Relaxed structures from a DFT study of Y in place of Hf paired with a vacancy of O at the 180° domain wall on (100) in polar orthorhombic (Pca21) HfO2

They can include metastable forms and reference structures, such as a clean host or a free molecule. Learned potentials proposed many of the starting structures, and made any amorphous part.

The defect with the wall at one place (Hf63O127Y, charge +1), relaxed in r2SCAN+rVV10:
191
Lattice="5.0433 5.0175 0 -5.0433 5.0175 0 0.0001 -0.3324 41.897" pbc="T T T"
O -1.276 3.895 0.122
O 3.768 3.895 0.121
O -3.836 6.081 0.503
O 1.207 6.081 0.503
Hf -0.207 2.414 1.149
Hf -0.207 7.432 1.149
Hf -2.687 4.732 1.484
Hf 2.356 4.732 1.484
O -1.022 5.819 2.102
O 4.021 5.819 2.102
O 1.082 3.365 2.5
O 1.082 8.382 2.501
O -1.448 3.391 2.731
O -1.448 8.409 2.731
O -3.472 5.744 3.206
O 1.571 5.744 3.206
Hf -0.194 4.743 3.765
Hf -0.194 9.76 3.765
Hf 2.339 2.38 4.095
Hf 2.339 7.397 4.095
O -0.912 1.39 4.664
O -0.912 6.407 4.664
O 1.078 3.744 5.135
O 1.078 8.762 5.136
O -1.441 3.749 5.341
O 3.602 3.749 5.341
O -3.416 6.404 5.847
O 1.627 6.404 5.847
Hf -0.184 2.378 6.38
Hf -0.184 7.395 6.38
Hf -2.702 4.716 6.71
Hf 2.341 4.716 6.71
O -0.886 5.7 7.261
O 4.158 5.7 7.261
O 1.09 3.341 7.764
O 1.09 8.359 7.764
O -1.434 3.338 7.958
O -1.434 8.356 7.958
O -3.408 5.692 8.471
O 1.635 5.692 8.47
Hf -0.174 4.697 8.992
Hf -0.174 9.715 8.992
Hf 2.344 2.364 9.323
Hf 2.344 7.381 9.323
O -0.893 1.357 9.883
O -0.893 6.374 9.883
O 1.086 3.714 10.383
O 1.086 8.732 10.383
O -1.43 3.714 10.588
O 3.613 3.713 10.588
O -3.417 6.37 11.068
O 1.627 6.369 11.067
Hf -0.173 2.329 11.607
Hf -0.173 7.346 11.607
Hf -2.704 4.692 11.938
Hf 2.34 4.693 11.938
O -0.931 5.69 12.533
O 4.114 5.689 12.53
O 1.097 3.321 12.989
O 1.097 8.338 12.989
O -1.421 3.298 13.22
O -1.421 8.316 13.221
O -3.52 5.735 13.633
O 1.522 5.737 13.631
Hf -0.139 4.649 14.222
Hf -0.139 9.666 14.222
Hf 2.348 2.325 14.551
Hf 2.348 7.341 14.552
O -1.288 5.98 15.243
O 3.752 5.976 15.236
O -3.775 3.781 15.602
O 1.269 3.782 15.6
O -1.23 3.51 15.832
O -1.233 8.525 15.835
O 1.338 1.325 16.219
O 1.334 6.339 16.217
Hf -2.312 4.974 16.829
Hf 2.73 4.973 16.834
Hf 0.172 2.651 17.165
Hf 0.165 7.662 17.162
O -1.481 1.554 17.815
O -1.474 6.553 17.843
O -3.584 3.982 18.214
O 1.456 3.988 18.217
O -1.067 3.983 18.443
O 3.981 3.978 18.44
O 0.969 1.597 18.92
O 0.967 6.624 18.922
Hf -2.306 2.601 19.435
Hf 2.737 2.599 19.453
Hf -4.814 4.942 19.772
Hf 0.201 4.965 19.784
O -1.582 5.973 20.448
O 3.485 5.953 20.363
O 1.461 3.587 20.848
O -3.568 3.574 20.861
O -1.059 3.573 21.033
O -1.051 8.564 21.035
O 0.929 0.901 21.56
O 0.93 5.93 21.555
Hf 2.756 4.969 22.008
Hf -2.308 4.908 22.087
Hf 0.173 2.563 22.382
Hf 0.226 7.609 22.42
O -1.623 1.631 22.955
O -1.552 6.516 23.193
O -3.578 3.939 23.485
O 1.488 3.961 23.456
O 3.975 4.003 23.562
O -1.044 3.968 23.653
O 0.948 1.595 24.149
O 0.891 6.603 24.18
Hf 2.684 2.751 24.588
Hf -2.339 2.593 24.733
Hf 0.311 4.834 24.99
Hf -4.868 4.915 25.042
O 3.332 5.843 25.535
O -3.652 3.515 26.085
O 1.45 3.519 26.078
O -1.077 3.703 26.17
O -1.103 8.455 26.158
O 0.779 0.927 26.694
O 0.751 5.845 26.746
Hf 2.684 4.864 27.349
Y -2.46 4.869 27.535
Hf 0.11 2.57 27.675
Hf 0.167 7.543 27.691
O -1.744 1.61 28.106
O -1.641 6.724 28.12
O 1.408 3.893 28.691
O 3.933 3.997 28.836
O -3.693 3.8 28.861
O -1.076 3.788 28.997
O 0.897 1.479 29.322
O 0.848 6.486 29.398
Hf 2.692 2.536 29.93
Hf -2.387 2.482 30.016
Hf -4.873 4.842 30.331
Hf 0.152 4.83 30.326
O -1.701 5.813 30.756
O 3.381 5.807 30.8
O 1.415 3.448 31.322
O -3.627 3.445 31.391
O -1.096 8.473 31.483
O -1.112 3.476 31.56
O 0.858 0.807 32.029
O 0.862 5.81 32.043
Hf -2.365 4.826 32.597
Hf 2.683 4.811 32.586
Hf 0.156 2.49 32.935
Hf 0.167 7.505 32.936
O -1.664 1.49 33.426
O -1.659 6.523 33.416
O -3.619 3.862 33.972
O 1.423 3.853 33.954
O 3.943 3.845 34.128
O -1.103 3.841 34.154
O 0.867 1.49 34.65
O 0.863 6.512 34.653
Hf -2.354 2.472 35.212
Hf 2.689 2.473 35.206
Hf -4.871 4.807 35.541
Hf 0.17 4.808 35.541
O -1.647 5.798 36.052
O 3.399 5.796 36.055
O -3.615 3.432 36.576
O 1.429 3.433 36.568
O -1.091 3.444 36.776
O -1.091 8.459 36.766
O 0.897 0.778 37.243
O 0.897 5.795 37.245
Hf -2.353 4.806 37.825
Hf 2.691 4.805 37.823
Hf 0.18 2.442 38.156
Hf 0.181 7.46 38.156
O -1.588 1.444 38.697
O -1.587 6.463 38.696
O -3.609 3.798 39.181
O 1.434 3.798 39.178
O -1.096 3.821 39.408
O 3.948 3.822 39.405
O 1.008 1.367 39.803
O 1.008 6.385 39.804
Hf -2.371 2.456 40.435
Hf 2.672 2.457 40.434
Hf -4.85 4.773 40.771
Hf 0.193 4.773 40.771
O -1.22 1.107 41.402
O -1.22 6.125 41.401
O 1.263 3.292 41.787
O 1.263 8.309 41.788

The defect with the wall at one place (Hf63O127Y, charge +1), relaxed in r2SCAN+rVV10:
191
Lattice="5.0433 5.0175 0 -5.0433 5.0175 0 0.0001 -0.3324 41.897" pbc="T T T"
O -1.29 3.881 0.116
O 3.753 3.881 0.116
O -3.854 6.071 0.497
O 1.19 6.07 0.498
Hf -0.21 2.417 1.121
Hf -0.209 7.435 1.122
Hf -2.692 4.74 1.452
Hf 2.351 4.74 1.452
O -1.042 5.842 2.101
O 4.001 5.841 2.099
O 1.063 3.399 2.495
O 1.064 8.417 2.495
O -1.46 3.414 2.724
O -1.46 8.431 2.726
O -3.486 5.78 3.202
O 1.557 5.78 3.202
Hf -0.218 4.793 3.732
Hf 4.825 4.795 3.734
Hf 2.309 2.429 4.064
Hf 2.311 7.446 4.064
O -0.934 1.448 4.656
O -0.937 6.46 4.66
O 1.05 3.806 5.13
O 1.051 8.823 5.129
O -1.473 3.821 5.326
O 3.568 3.818 5.326
O -3.447 6.481 5.846
O 1.593 6.477 5.845
Hf -0.218 2.457 6.348
Hf -0.22 7.473 6.342
Hf -2.737 4.791 6.676
Hf 2.302 4.787 6.68
O 4.117 5.781 7.24
O -0.934 5.797 7.264
O 1.042 3.438 7.764
O 1.039 8.46 7.757
O -1.479 3.425 7.932
O -1.475 8.436 7.941
O -3.444 5.787 8.47
O 1.596 5.795 8.466
Hf 4.818 4.806 8.945
Hf -0.225 4.811 8.959
Hf 2.298 2.471 9.301
Hf 2.274 7.509 9.283
O -0.953 1.484 9.837
O -0.929 6.482 9.922
O 1.04 3.843 10.38
O 1.025 8.868 10.383
O 3.561 3.849 10.541
O -1.491 3.88 10.533
O 1.589 1.501 11.081
O 1.589 6.527 11.077
Hf -0.255 2.449 11.51
Hf -0.23 7.524 11.591
Hf -2.771 4.821 11.925
Hf 2.328 4.855 11.892
O 4.139 5.784 12.447
O -0.999 5.922 12.694
O 1.008 3.449 12.971
O 1.038 8.489 12.98
O -1.481 3.399 13.063
O 3.545 3.469 13.177
O -3.444 5.815 13.707
O 1.551 5.827 13.655
Hf -0.185 4.668 14.089
Hf 4.839 4.81 14.228
Hf 2.182 2.582 14.506
Hf 2.309 7.502 14.548
O -0.965 1.45 15.094
O -1.389 3.898 15.617
O 1.097 3.983 15.569
O 1.039 8.84 15.576
O 3.623 3.55 15.75
O 1.599 1.649 16.203
O 1.613 6.553 16.279
Hf -0.164 2.557 16.855
Hf -0.045 7.641 17.049
Y -2.683 4.917 17.178
Hf 2.398 4.872 17.194
O -0.793 0.795 17.64
O -0.713 5.881 17.591
O 1.135 3.54 18.186
O -1.35 3.479 18.416
O 3.635 3.561 18.444
O 1.108 8.502 18.393
O 1.75 5.874 18.902
O -3.432 5.955 18.999
Hf -0.118 4.9 19.456
Hf 4.9 4.933 19.541
Hf 2.377 2.571 19.842
Hf -2.649 2.582 19.87
O -0.821 6.61 20.285
O -0.848 1.595 20.36
O 1.117 3.965 20.837
O -3.918 3.982 20.908
O -1.399 3.959 21.034
O 3.645 3.943 21.066
O 1.662 6.612 21.547
O 1.693 1.633 21.592
Hf -0.137 2.611 22.125
Hf -0.142 7.618 22.12
Hf -2.669 4.936 22.456
Hf 2.382 4.933 22.454
O -0.857 0.921 22.965
O -0.851 5.93 22.955
O 1.116 3.584 23.477
O 1.113 8.584 23.488
O -1.402 3.587 23.677
O 3.64 3.587 23.685
O 1.656 5.947 24.149
O -3.391 5.941 24.158
Hf -0.147 4.97 24.735
Hf 4.894 4.966 24.739
Hf -2.682 2.604 25.068
Hf 2.362 2.601 25.067
O -0.91 1.61 25.612
O -0.909 6.629 25.608
O -3.929 3.978 26.088
O 1.114 3.977 26.08
O -1.405 3.997 26.314
O 3.638 3.994 26.317
O 1.532 1.556 26.711
O 1.529 6.571 26.706
Hf -0.125 2.649 27.349
Hf -0.124 7.666 27.351
Hf -2.686 4.974 27.678
Hf 2.358 4.975 27.678
O -1.291 1.324 28.318
O -1.29 6.341 28.318
O 1.269 3.518 28.69
O 1.27 8.535 28.692
O -1.232 3.784 28.927
O 3.811 3.784 28.928
O -3.715 5.98 29.292
O 1.328 5.981 29.291
Hf -2.318 2.328 29.959
Hf -2.319 7.346 29.958
Hf -4.877 4.655 30.285
Hf 0.166 4.656 30.284
O -1.491 5.747 30.904
O 3.552 5.747 30.904
O 1.443 3.305 31.299
O 1.444 8.322 31.3
O -1.075 3.329 31.537
O -1.075 8.346 31.538
O -4.088 5.695 31.995
O 0.955 5.696 31.995
Hf -2.322 4.698 32.57
Hf 2.721 4.698 32.57
Hf 0.188 2.33 32.898
Hf 0.188 7.348 32.898
O -1.606 1.351 33.467
O -1.606 6.368 33.467
O -3.604 3.715 33.93
O 1.44 3.715 33.93
O -1.079 3.718 34.145
O 3.964 3.718 34.145
O 0.909 1.359 34.638
O 0.909 6.376 34.638
Hf -2.339 2.368 35.186
Hf -2.339 7.386 35.186
Hf -4.862 4.699 35.51
Hf 0.182 4.699 35.51
O -1.616 5.708 36.069
O 3.427 5.708 36.069
O -3.606 3.349 36.558
O 1.437 3.349 36.558
O -1.088 3.351 36.772
O -1.088 8.369 36.772
O 0.906 0.698 37.241
O 0.905 5.715 37.241
Hf -2.345 4.735 37.798
Hf 2.698 4.735 37.798
Hf 0.185 2.367 38.126
Hf 0.185 7.385 38.126
O -1.585 1.373 38.71
O -1.585 6.39 38.71
O -3.617 3.739 39.166
O 1.427 3.739 39.166
O -1.099 3.762 39.402
O 3.945 3.762 39.402
O 1.006 1.32 39.806
O 1.006 6.338 39.806
Hf -2.381 2.413 40.41
Hf 2.662 2.413 40.41
Hf -4.868 4.738 40.738
Hf 0.176 4.738 40.739
O -1.227 1.083 41.411
O -1.227 6.1 41.412
O 1.254 3.278 41.778
O 1.254 8.295 41.778

The defect with the wall at one place (Hf63O127Y, charge +1), relaxed in r2SCAN+rVV10:
191
Lattice="5.0433 5.0175 0 -5.0433 5.0175 0 0.0001 -0.3324 41.897" pbc="T T T"
O -1.258 3.902 0.125
O 3.785 3.902 0.125
O -3.819 6.087 0.507
O 1.225 6.087 0.507
Hf -0.184 2.424 1.14
Hf -0.184 7.442 1.139
Hf -2.662 4.743 1.475
Hf 2.381 4.743 1.475
O -0.999 5.833 2.112
O 4.044 5.833 2.112
O 1.108 3.377 2.502
O 1.108 8.395 2.502
O -1.421 3.403 2.736
O -1.421 8.42 2.736
O -3.444 5.756 3.215
O 1.599 5.756 3.215
Hf -0.164 4.756 3.758
Hf -0.164 9.773 3.758
Hf 2.372 2.391 4.089
Hf 2.371 7.409 4.089
O -0.881 1.4 4.676
O -0.88 6.417 4.676
O 1.113 3.755 5.141
O 1.113 8.773 5.141
O -1.406 3.763 5.349
O 3.638 3.763 5.349
O -3.379 6.417 5.86
O 1.664 6.417 5.859
Hf -0.146 2.391 6.377
Hf -0.145 7.409 6.377
Hf -2.663 4.729 6.708
Hf 2.381 4.729 6.707
O -0.846 5.716 7.277
O 4.198 5.714 7.275
O 1.131 3.358 7.774
O 1.131 8.375 7.776
O -1.391 3.351 7.968
O -1.391 8.367 7.968
O -3.363 5.706 8.488
O 1.68 5.707 8.486
Hf -0.128 4.712 8.989
Hf -0.129 9.732 8.991
Hf 2.39 2.379 9.325
Hf 2.392 7.396 9.327
O -0.842 1.375 9.9
O -0.846 6.385 9.907
O 1.137 3.729 10.395
O 1.137 8.749 10.4
O -1.377 3.74 10.599
O 3.665 3.736 10.592
O -3.357 6.389 11.097
O 1.679 6.385 11.089
Hf -0.118 2.354 11.612
Hf -0.122 7.369 11.602
Hf -2.644 4.709 11.945
Hf 2.394 4.703 11.944
O -0.874 5.73 12.586
O 4.186 5.708 12.555
O 1.154 3.331 13.006
O 1.158 8.342 13.007
O -1.357 3.323 13.22
O -1.362 8.329 13.217
O -3.423 5.715 13.685
O 1.623 5.725 13.663
Hf -0.086 4.678 14.242
Hf -0.086 9.67 14.22
Hf 2.401 7.375 14.549
Hf 2.421 2.332 14.568
O -1.143 1.023 15.297
O -1.155 6.029 15.397
O -3.758 3.788 15.629
O 1.282 3.767 15.591
O -1.233 3.532 15.805
O -1.213 8.531 15.808
O 1.406 6.363 16.18
O 1.489 1.367 16.265
Hf 2.762 4.982 16.785
Hf -2.291 4.935 16.884
Hf 0.113 2.55 17.108
Hf 0.177 7.605 17.169
O -1.48 1.508 17.835
O -3.603 3.954 18.203
O 1.454 3.974 18.171
O -1.415 6.382 18.215
O 3.951 3.954 18.331
O -1.049 3.895 18.389
O 1.008 6.576 18.834
O 0.97 1.574 18.866
Hf 2.622 2.756 19.361
Hf -2.346 2.603 19.488
Hf 0.245 4.905 19.683
Hf -4.911 4.95 19.785
O 3.333 5.88 20.337
O -3.705 3.543 20.808
O 1.384 3.585 20.795
O -1.125 3.748 20.916
O -1.166 8.483 20.929
O 0.779 0.985 21.416
O 0.693 5.906 21.444
Hf 2.627 4.896 22.097
Y -2.504 4.9 22.274
Hf 0.057 2.604 22.41
Hf 0.116 7.577 22.436
O -1.786 1.64 22.86
O -1.676 6.742 22.887
O 1.351 3.916 23.426
O -3.743 3.831 23.603
O 3.878 4.031 23.589
O -1.125 3.822 23.747
O 0.849 1.509 24.064
O 0.816 6.506 24.133
Hf 2.643 2.565 24.678
Hf -2.431 2.514 24.762
Hf -4.918 4.876 25.078
Hf 0.106 4.863 25.074
O -1.742 5.849 25.511
O 3.341 5.844 25.553
O -3.669 3.481 26.139
O 1.372 3.485 26.07
O -1.138 8.505 26.234
O -1.153 3.509 26.312
O 0.818 0.842 26.78
O 0.821 5.846 26.793
Hf 2.645 4.846 27.335
Hf -2.404 4.861 27.348
Hf 0.118 2.527 27.686
Hf 0.129 7.542 27.687
O -1.704 1.528 28.176
O -1.699 6.56 28.166
O -3.652 3.895 28.727
O 1.39 3.887 28.708
O -1.134 3.879 28.904
O 3.911 3.884 28.877
O 0.825 1.528 29.411
O 0.822 6.549 29.414
Hf -2.385 2.506 29.961
Hf 2.658 2.507 29.954
Hf -4.904 4.843 30.298
Hf 0.137 4.844 30.298
O -1.692 5.822 30.796
O 3.353 5.819 30.798
O -3.643 3.463 31.338
O 1.4 3.464 31.33
O -1.118 3.47 31.514
O -1.118 8.484 31.505
O 0.842 0.797 32.031
O 0.842 5.815 32.033
Hf -2.376 4.826 32.574
Hf 2.667 4.825 32.572
Hf 0.149 2.492 32.912
Hf 0.149 7.51 32.911
O -1.67 1.501 33.42
O -1.67 6.52 33.42
O -3.629 3.854 33.953
O 1.414 3.853 33.95
O -1.11 3.849 34.136
O 3.933 3.85 34.133
O 0.859 1.495 34.646
O 0.858 6.513 34.646
Hf -2.361 2.475 35.191
Hf 2.682 2.476 35.19
Hf -4.876 4.811 35.523
Hf 0.167 4.811 35.523
O -1.646 5.804 36.053
O 3.397 5.804 36.053
O -3.615 3.441 36.566
O 1.428 3.441 36.565
O -1.091 3.447 36.77
O -1.091 8.464 36.769
O 0.898 0.782 37.242
O 0.898 5.8 37.242
Hf -2.35 4.814 37.809
Hf 2.693 4.813 37.809
Hf 0.186 2.45 38.141
Hf 0.187 7.468 38.141
O -1.578 1.447 38.7
O -1.577 6.464 38.7
O -3.599 3.8 39.176
O 1.444 3.8 39.176
O -1.086 3.827 39.409
O 3.957 3.827 39.409
O 1.019 1.374 39.805
O 1.019 6.391 39.805
Hf -2.358 2.459 40.424
Hf 2.685 2.459 40.424
Hf -4.837 4.778 40.759
Hf 0.206 4.778 40.758
O -1.205 1.114 41.409
O -1.205 6.132 41.409
O 1.28 3.301 41.787
O 1.28 8.319 41.787

The defect with the wall at one place (Hf63O127Y, charge +1), relaxed in r2SCAN+rVV10:
191
Lattice="5.0433 5.0175 0 -5.0433 5.0175 0 0.0001 -0.3324 41.897" pbc="T T T"
O -1.26 3.905 0.125
O 3.783 3.905 0.125
O -3.819 6.097 0.494
O 1.224 6.097 0.494
Hf -0.168 2.448 1.139
Hf -0.168 7.466 1.139
Hf -2.647 4.776 1.468
Hf 2.397 4.776 1.468
O -0.989 5.867 2.115
O 4.054 5.867 2.115
O 1.123 3.422 2.498
O 1.123 8.44 2.498
O -1.401 3.445 2.739
O -1.402 8.462 2.739
O -3.426 5.809 3.21
O 1.617 5.809 3.21
Hf -0.146 4.809 3.757
Hf -0.145 9.826 3.757
Hf 2.393 2.443 4.089
Hf 2.393 7.46 4.089
O -0.851 1.462 4.679
O -0.852 6.48 4.679
O 1.142 3.822 5.141
O 1.143 8.839 5.14
O -1.38 3.83 5.35
O 3.664 3.83 5.35
O -3.351 6.488 5.866
O 1.692 6.488 5.866
Hf -0.113 2.473 6.378
Hf -0.112 7.49 6.378
Hf -2.626 4.806 6.712
Hf 2.417 4.806 6.712
O -0.81 0.781 7.278
O -0.809 5.799 7.279
O 1.165 3.448 7.782
O 1.165 8.466 7.781
O -1.353 3.441 7.969
O -1.354 8.458 7.97
O -3.313 5.801 8.501
O 1.729 5.8 8.5
Hf -0.089 4.816 8.994
Hf -0.089 9.836 8.994
Hf 2.434 2.481 9.333
Hf 2.436 7.496 9.334
O -0.778 1.498 9.898
O -0.784 6.509 9.902
O -3.857 3.849 10.406
O 1.185 3.849 10.412
O -1.335 3.859 10.592
O 3.708 3.856 10.589
O -3.291 6.522 11.13
O 1.749 6.516 11.122
Hf -0.068 2.488 11.615
Hf -0.068 7.506 11.605
Hf -2.583 4.831 11.952
Hf 2.454 4.821 11.956
O -0.765 0.794 12.523
O -0.769 5.827 12.54
O 1.209 3.459 13.041
O 1.204 8.491 13.022
O -1.304 3.457 13.206
O -1.313 8.453 13.217
O 1.755 5.829 13.731
O -3.268 5.817 13.765
Hf -0.046 4.83 14.228
Hf -0.049 9.837 14.23
Hf -2.588 2.52 14.553
Hf 2.483 2.491 14.594
O -0.766 1.484 15.169
O -0.772 6.465 15.249
O -3.827 3.87 15.642
O 1.235 3.871 15.653
O -1.302 3.898 15.829
O 3.773 3.859 15.805
O 1.798 6.559 16.299
O -3.279 6.53 16.434
Hf -0.059 2.493 16.82
Hf -0.013 7.508 16.889
Hf 2.537 4.886 17.148
Hf -2.552 4.832 17.234
O -0.785 0.967 17.955
O 1.294 3.428 18.236
O -0.997 6.09 18.186
O 1.249 8.52 18.211
O -1.238 8.612 18.331
O -1.23 3.518 18.36
O 1.496 5.874 18.688
O -3.203 5.646 19.225
Hf -2.403 7.446 19.46
Hf -2.465 2.368 19.575
Hf 0.147 4.624 19.59
Hf 0.016 9.76 19.724
O 3.321 5.694 20.388
O 1.347 3.319 20.786
O 1.267 8.28 20.806
O -1.174 3.499 20.902
O -1.186 8.308 20.924
O 0.56 5.71 21.299
O 0.569 0.719 21.456
Hf 2.579 4.685 22.081
Y -2.592 4.717 22.179
Hf -0.029 2.394 22.398
Hf 0.053 7.358 22.424
O -1.783 6.563 22.828
O 3.132 6.47 22.858
O 1.27 3.752 23.404
O -3.813 3.667 23.565
O 3.81 3.83 23.571
O -1.209 3.652 23.71
O 0.765 1.352 24.07
O 0.721 6.329 24.104
Hf -2.509 2.358 24.734
Hf 2.564 2.393 24.654
Hf 0.027 4.68 25.048
Hf 0.054 9.725 25.054
O -1.812 5.688 25.485
O 3.271 5.685 25.526
O 1.306 3.326 26.052
O 1.303 8.346 26.114
O -1.211 8.35 26.215
O -1.224 3.354 26.288
O 0.744 0.687 26.762
O 0.748 5.696 26.763
Hf -2.469 4.723 27.325
Hf 2.58 4.709 27.309
Hf 0.056 2.381 27.666
Hf 0.064 7.397 27.663
O -1.765 6.422 28.146
O 3.274 6.409 28.155
O -3.714 3.763 28.705
O 1.327 3.756 28.687
O -1.192 3.749 28.883
O 3.853 3.753 28.859
O 0.77 1.404 29.393
O 0.767 6.423 29.392
Hf -2.446 2.389 29.941
Hf 2.599 2.391 29.935
Hf -4.961 4.722 30.28
Hf 0.08 4.723 30.279
O -1.742 5.713 30.777
O 3.303 5.71 30.779
O 1.351 3.36 31.314
O 1.35 8.376 31.32
O -1.171 3.364 31.501
O -1.171 8.379 31.492
O 0.791 0.697 32.013
O 0.791 5.715 32.014
Hf -2.422 4.737 32.557
Hf 2.622 4.736 32.556
Hf 0.105 2.398 32.896
Hf 0.106 7.416 32.896
O -1.715 6.432 33.407
O 3.328 6.431 33.407
O -3.672 3.772 33.937
O 1.371 3.771 33.935
O -1.149 3.768 34.126
O 3.894 3.768 34.123
O 0.824 1.418 34.632
O 0.824 6.436 34.632
Hf -2.401 2.407 35.178
Hf 2.642 2.407 35.177
Hf -4.913 4.74 35.512
Hf 0.131 4.74 35.512
O -1.674 5.746 36.043
O 3.37 5.746 36.043
O -3.644 3.386 36.555
O 1.399 3.386 36.554
O -1.124 3.391 36.767
O -1.124 8.409 36.766
O 0.869 0.732 37.231
O 0.869 5.75 37.231
Hf -2.375 4.772 37.801
Hf 2.668 4.772 37.801
Hf 0.165 2.407 38.133
Hf 0.165 7.425 38.133
O -1.598 1.403 38.701
O -1.598 6.421 38.701
O -3.622 3.768 39.166
O 1.422 3.768 39.166
O -1.103 3.792 39.408
O 3.94 3.793 39.407
O 1.006 1.349 39.797
O 1.005 6.367 39.797
Hf -2.376 2.435 40.423
Hf 2.668 2.435 40.422
Hf -4.856 4.764 40.751
Hf 0.187 4.764 40.751
O -1.207 1.114 41.418
O -1.207 6.131 41.418
O 1.28 3.309 41.78
O 1.28 8.326 41.78

The defect with the wall at one place (Hf63O127Y, charge +1), relaxed in r2SCAN+rVV10:
191
Lattice="5.0433 5.0175 0 -5.0433 5.0175 0 0.0001 -0.3324 41.897" pbc="T T T"
O -1.271 3.881 0.12
O 3.772 3.881 0.12
O -3.833 6.064 0.511
O 1.21 6.064 0.511
Hf -0.209 2.393 1.136
Hf -0.209 7.411 1.136
Hf -2.689 4.707 1.474
Hf 2.354 4.707 1.474
O -1.026 5.798 2.101
O 4.017 5.798 2.101
O 1.075 3.342 2.502
O 1.075 8.36 2.502
O -1.456 3.365 2.727
O -1.456 8.382 2.727
O -3.478 5.715 3.212
O 1.565 5.715 3.212
Hf -0.206 4.721 3.75
Hf -0.206 9.739 3.75
Hf 2.324 2.359 4.082
Hf 2.324 7.376 4.082
O -0.928 1.366 4.66
O -0.928 6.383 4.66
O 1.057 3.717 5.137
O 1.057 8.735 5.137
O -1.462 3.728 5.333
O 3.581 3.728 5.333
O -3.432 6.382 5.851
O 1.611 6.382 5.851
Hf -0.21 2.349 6.364
Hf -0.209 7.367 6.364
Hf -2.73 4.684 6.695
Hf 2.313 4.685 6.695
O -0.907 5.666 7.252
O 4.136 5.666 7.251
O 1.057 3.312 7.766
O 1.057 8.329 7.767
O -1.469 3.302 7.942
O -1.469 8.319 7.943
O -3.43 5.653 8.477
O 1.613 5.654 8.477
Hf -0.211 4.666 8.97
Hf -0.211 9.686 8.971
Hf 2.307 2.336 9.308
Hf 2.309 7.353 9.308
O -0.913 1.342 9.859
O -0.916 6.354 9.864
O 1.042 3.685 10.388
O 1.043 8.703 10.388
O -1.474 3.696 10.558
O 3.567 3.693 10.556
O -3.429 6.355 11.095
O 1.611 6.352 11.093
Hf -0.221 2.306 11.582
Hf -0.223 7.322 11.576
Hf -2.745 4.647 11.918
Hf 2.295 4.643 11.92
O -0.921 5.632 12.494
O 4.13 5.616 12.468
O 1.04 3.267 13.005
O 1.037 8.287 13
O -1.486 3.257 13.165
O -1.482 8.267 13.171
O -3.446 5.606 13.711
O 1.594 5.617 13.705
Hf -0.224 4.62 14.195
Hf -0.227 9.635 14.181
Hf 2.296 2.289 14.537
Hf 2.273 7.328 14.521
O -0.96 1.288 15.069
O -0.94 6.279 15.161
O 1.035 3.641 15.616
O 1.018 8.667 15.625
O 3.563 3.643 15.775
O -1.489 3.675 15.778
O -3.451 6.307 16.316
O 1.582 6.317 16.306
Hf -0.256 2.226 16.752
Hf -0.24 7.298 16.829
Hf 2.321 4.642 17.127
Hf -2.779 4.598 17.163
O 4.133 5.565 17.689
O -1.016 5.708 17.974
O 1.008 3.208 18.203
O 1.039 8.237 18.216
O -1.483 3.171 18.313
O -1.505 8.267 18.403
O -3.481 5.561 18.922
O 1.542 5.578 18.872
Hf -0.176 4.414 19.346
Hf -0.203 9.558 19.468
Hf 2.196 2.303 19.716
Hf 2.304 7.243 19.781
O -1.017 1.135 20.361
O 1.114 3.671 20.781
O 1.046 8.565 20.818
O -1.367 3.592 20.885
O -1.411 8.235 20.989
O 1.517 6.218 21.447
O -3.454 6.335 21.395
Hf -0.142 2.195 22.108
Hf -0.054 7.313 22.287
Y -2.68 4.612 22.431
Hf 2.371 4.583 22.402
O 4.163 5.493 22.889
O -0.778 5.596 22.892
O 1.137 3.256 23.382
O 1.112 8.196 23.618
O -1.333 3.121 23.697
O -1.415 8.238 23.718
O 1.622 5.629 24.041
O -3.657 5.77 24.101
Hf -0.077 4.539 24.698
Hf -0.123 9.577 24.782
Hf 2.349 2.224 25.067
Hf 2.387 7.255 25.113
O -1.312 5.838 25.61
O 3.765 5.876 25.721
O -3.748 3.718 26.117
O 1.278 3.695 26.052
O -1.208 3.417 26.306
O -1.215 8.425 26.335
O 1.373 1.243 26.711
O 1.32 6.235 26.651
Hf -2.284 4.874 27.357
Hf 2.736 4.868 27.364
Hf 0.181 2.541 27.686
Hf 0.202 7.582 27.703
O -1.486 1.461 28.28
O -1.449 6.471 28.277
O -3.563 3.91 28.709
O 1.465 3.892 28.681
O -1.046 3.87 28.924
O 3.992 3.877 28.929
O 0.967 1.511 29.392
O 0.988 6.522 29.38
Hf -2.289 2.505 29.98
Hf 2.746 2.498 29.97
Hf -4.825 4.866 30.31
Hf 0.215 4.869 30.301
O -1.588 5.839 30.843
O 3.461 5.842 30.85
O -3.573 3.474 31.33
O 1.471 3.481 31.317
O -1.044 3.481 31.53
O -1.047 8.492 31.528
O 0.933 0.816 32.035
O 0.928 5.833 32.029
Hf -2.308 4.824 32.591
Hf 2.733 4.824 32.586
Hf 0.206 2.491 32.919
Hf 0.207 7.509 32.92
O -1.604 1.497 33.442
O -1.603 6.514 33.442
O 1.463 3.849 33.951
O -3.58 3.85 33.956
O -1.062 3.845 34.146
O 3.981 3.846 34.145
O 0.91 1.488 34.653
O 0.912 6.504 34.651
Hf -2.316 2.47 35.201
Hf 2.727 2.47 35.2
Hf -4.836 4.809 35.529
Hf 0.207 4.809 35.529
O -1.608 5.797 36.063
O 3.435 5.796 36.064
O -3.584 3.433 36.569
O 1.46 3.434 36.568
O -1.06 3.439 36.772
O -1.06 8.456 36.772
O 0.928 0.775 37.248
O 0.927 5.792 37.248
Hf -2.325 4.8 37.813
Hf 2.718 4.8 37.813
Hf 0.204 2.437 38.143
Hf 0.204 7.455 38.143
O -1.564 1.439 38.701
O -1.564 6.457 38.701
O -3.588 3.79 39.178
O 1.455 3.789 39.178
O -1.076 3.815 39.405
O 3.967 3.815 39.405
O 1.025 1.359 39.809
O 1.025 6.377 39.809
Hf -2.354 2.448 40.421
Hf 2.689 2.448 40.421
Hf -4.835 4.763 40.758
Hf 0.208 4.763 40.758
O -1.212 1.091 41.4
O -1.212 6.109 41.4
O 1.268 3.276 41.786
O 1.268 8.293 41.786
